Relaxed structures: R-3m RbPrSe2(10-14) on Pnma Ca2Si(100)

2 cells of RbPrSe2(10-14) on 2 of Ca2Si(100), with [1-210] along [001]; the film is strained by +2.8% and +2.3% in the plane and −0.7% along its normal. The learned potential PET-MAD placed the film on the substrate, for up to three pairs of terminations. DFT then relaxed up to 6 Å on each side of the interface, with the rest of the substrate held and the rest of the film rigid, and the same atoms of each slab alone.

The interface (48 Ca, 12 Pr, 12 Rb, 24 Se and 24 Si atoms), relaxed in r2SCAN+rVV10:
120
Lattice="0 8.9982 0 -9.618 0 0 0 0 53.76" pbc="T T F"
Ca -8.418 7.293 6.729
Ca -3.609 7.293 6.729
Ca -8.423 3.648 7.202
Ca -3.614 3.648 7.202
Si -6.013 5.552 7.846
Si -1.204 5.552 7.846
Si -8.417 0.95 8.26
Si -3.608 0.95 8.26
Ca -6.011 8.471 8.898
Ca -1.202 8.471 8.898
Ca -6.009 2.896 9.784
Ca -1.2 2.896 9.784
Ca -8.412 6.114 10.146
Ca -3.603 6.114 10.146
Ca -8.416 0.677 11.225
Ca -3.607 0.677 11.225
Si -8.416 3.563 11.931
Si -3.607 3.563 11.931
Si -6.011 8.062 11.884
Si -1.202 8.062 11.884
Ca -6.011 5.175 12.633
Ca -1.202 5.175 12.633
Ca -6.011 1.607 13.66
Ca -1.202 1.607 13.66
Ca -8.416 7.391 13.951
Ca -3.607 7.391 13.951
Ca -8.416 3.823 14.977
Ca -3.607 3.823 14.977
Si -8.416 0.936 15.726
Si -3.607 0.936 15.726
Si -6.011 5.436 15.679
Si -1.202 5.436 15.679
Ca -6.011 8.322 16.428
Ca -1.202 8.322 16.428
Ca -6.011 2.892 17.455
Ca -1.202 2.892 17.455
Ca -8.416 6.106 17.745
Ca -3.607 6.106 17.745
Ca -8.416 0.676 18.772
Ca -3.607 0.676 18.772
Si -8.416 3.563 19.521
Si -3.607 3.563 19.521
Si -6.011 8.062 19.474
Si -1.202 8.062 19.474
Ca -6.011 5.175 20.223
Ca -1.202 5.175 20.223
Ca -6.011 1.607 21.25
Ca -1.202 1.607 21.25
Ca -8.416 7.391 21.54
Ca -3.607 7.391 21.54
Ca -8.416 3.823 22.567
Ca -3.607 3.823 22.567
Si -8.413 0.951 23.27
Si -3.611 0.977 23.302
Si -6.011 5.436 23.269
Si -1.202 5.436 23.269
Ca -5.999 8.312 24.001
Ca -1.217 8.307 23.989
Ca -6.036 2.937 25.044
Ca -1.17 2.911 25.015
Ca -8.414 6.054 25.459
Ca -3.628 6.095 25.511
Ca -8.413 0.537 26.269
Ca -3.614 0.585 26.323
Si -1.228 8.08 26.944
Si -5.982 8.065 27.001
Si -8.415 3.475 27.258
Si -3.644 3.487 27.557
Ca -1.203 5.401 28.083
Ca -6.044 5.388 28.163
Ca -1.158 1.749 28.374
Ca -6.075 1.753 28.413
Rb -8.427 8.019 30.6
Pr -3.606 8.042 30.792
Pr -3.579 3.574 30.911
Se -1.61 5.803 30.872
Se -5.694 5.78 31.038
Se -5.691 1.313 31.143
Se -1.634 1.29 31.052
Rb -8.479 3.592 31.086
Se -3.696 8.036 33.791
Se -3.703 3.565 33.924
Pr -5.707 1.296 34.113
Pr -5.718 5.807 34.085
Rb -0.917 5.833 34.126
Rb -0.913 1.278 34.199
Se -7.763 8.051 34.246
Se -7.758 3.552 34.301
Se -5.711 1.293 37.083
Se -5.711 5.792 37.083
Pr -7.776 3.558 37.262
Rb -2.97 3.563 37.265
Pr -7.776 8.057 37.262
Rb -2.97 8.062 37.265
Se -0.224 1.329 37.445
Se -0.224 5.829 37.445
Se -7.798 3.542 40.255
Se -7.798 8.041 40.255
Rb -5.057 1.313 40.437
Pr -0.245 1.309 40.434
Rb -5.057 5.812 40.437
Pr -0.245 5.808 40.434
Se -2.311 3.579 40.617
Se -2.311 8.078 40.617
Se -0.294 1.321 43.476
Se -0.294 5.821 43.476
Rb -7.2 3.568 43.644
Rb -7.2 8.067 43.644
Se -4.432 1.322 43.734
Pr -2.334 3.572 43.657
Se -4.432 5.821 43.734
Pr -2.334 8.072 43.657
Pr -4.617 1.328 46.626
Se -2.509 3.573 46.634
Pr -4.617 5.827 46.626
Se -2.509 8.072 46.634
Rb -9.318 1.323 46.919
Rb -9.318 5.822 46.919
Se -6.516 3.572 46.986
Se -6.516 8.071 46.986

The strained slab of R-3m RbPrSe2(10-14) alone (12 Pr, 12 Rb and 24 Se atoms), relaxed in r2SCAN+rVV10:
48
Lattice="0 8.9982 0 -9.618 0 0 0 0 30.24" pbc="T T F"
Se -1.625 1.305 7.035
Rb -8.407 3.555 7.031
Se -1.626 5.804 7.035
Rb -8.406 8.054 7.032
Se -5.604 1.304 7.361
Pr -3.519 3.555 7.412
Se -5.604 5.803 7.361
Pr -3.519 8.054 7.411
Pr -5.793 1.304 10.334
Se -3.703 3.553 10.265
Pr -5.793 5.803 10.334
Se -3.703 8.052 10.264
Rb -0.909 1.302 10.355
Rb -0.908 5.803 10.355
Se -7.808 3.552 10.508
Se -7.808 8.052 10.508
Se -5.792 1.29 13.352
Se -5.792 5.79 13.352
Pr -7.857 3.556 13.532
Rb -3.051 3.561 13.534
Pr -7.857 8.055 13.532
Rb -3.051 8.06 13.534
Se -0.305 1.327 13.715
Se -0.305 5.826 13.715
Se -7.879 3.54 16.525
Se -7.879 8.039 16.525
Rb -5.138 1.311 16.707
Pr -0.327 1.306 16.704
Rb -5.138 5.81 16.707
Pr -0.327 5.806 16.704
Se -2.392 3.577 16.887
Se -2.392 8.076 16.887
Se -0.375 1.319 19.746
Se -0.375 5.818 19.746
Rb -7.281 3.566 19.913
Pr -2.415 3.57 19.927
Rb -7.281 8.065 19.913
Pr -2.415 8.069 19.927
Se -4.513 1.32 20.004
Se -4.513 5.819 20.004
Pr -4.698 1.326 22.896
Se -2.59 3.571 22.904
Pr -4.698 5.825 22.896
Se -2.59 8.07 22.904
Rb -9.399 1.321 23.189
Rb -9.399 5.82 23.189
Se -6.597 3.57 23.256
Se -6.597 8.069 23.256
